Relaxed structures: P4/nmm SrHCl(001) on Fm-3m PbS(100)

1 cell of SrHCl(001) on 1 of PbS(100), with [010] along [011]; the film is strained by +2.9% and +2.9% in the plane and −3.0% along its normal. The learned potential PET-MAD placed the film on the substrate, for up to three pairs of terminations. DFT then relaxed up to 6 Å on each side of the interface, with the rest of the substrate held and the rest of the film rigid, and the same atoms of each slab alone.

The interface (6 Cl, 6 H, 8 Pb, 8 S and 6 Sr atoms), relaxed in r2SCAN+rVV10:
34
Lattice="4.2033 0 0 0 4.2033 0 0 0 56" pbc="T T F"
S 0.006 0.008 7.237
Pb 2.106 2.104 7.191
S 2.107 2.099 9.968
Pb 0.003 4.201 10.012
S 0 0 13.121
Pb 2.102 2.102 13.121
Pb 0 0 16.093
S 2.102 2.102 16.093
S 0 0 19.066
Pb 2.102 2.102 19.066
Pb 0 0 22.038
S 2.102 2.102 22.038
S 4.202 4.2 24.976
Pb 2.101 2.097 25.059
Pb 0.001 4.192 27.854
S 2.12 2.067 28.075
Cl 0.019 4.16 30.775
Sr 2.122 2.057 31.613
H 0.02 2.057 32.983
H 2.121 4.157 32.983
Sr 0.02 4.157 34.328
Cl 2.123 2.053 35.327
Cl 0.019 4.153 37.359
Sr 2.122 2.052 38.352
H 0.022 2.051 39.708
H 2.12 4.155 39.711
Sr 0.02 4.153 41.067
Cl 2.123 2.053 42.061
Cl 0.019 4.153 44.093
Sr 2.112 2.053 45.102
H 0.014 2.052 46.442
H 2.115 4.157 46.442
Sr 0.015 4.157 47.789
Cl 2.115 2.059 48.852

The strained slab of P4/nmm SrHCl(001) alone (6 Cl, 6 H and 6 Sr atoms), relaxed in r2SCAN+rVV10:
18
Lattice="4.2033 0 0 0 4.2033 0 0 0 32" pbc="T T F"
Cl 0.022 4.143 6.863
Sr 2.133 2.045 7.922
H 0.025 2.041 9.268
H 2.13 4.144 9.268
Sr 0.03 4.141 10.606
Cl 2.128 2.038 11.612
Cl 0.025 4.138 13.644
Sr 2.127 2.037 14.637
H 0.027 2.036 15.993
H 2.126 4.141 15.995
Sr 0.026 4.139 17.352
Cl 2.128 2.038 18.346
Cl 0.025 4.138 20.378
Sr 2.117 2.038 21.387
H 0.02 2.038 22.727
H 2.12 4.142 22.727
Sr 0.021 4.142 24.074
Cl 2.121 2.045 25.137
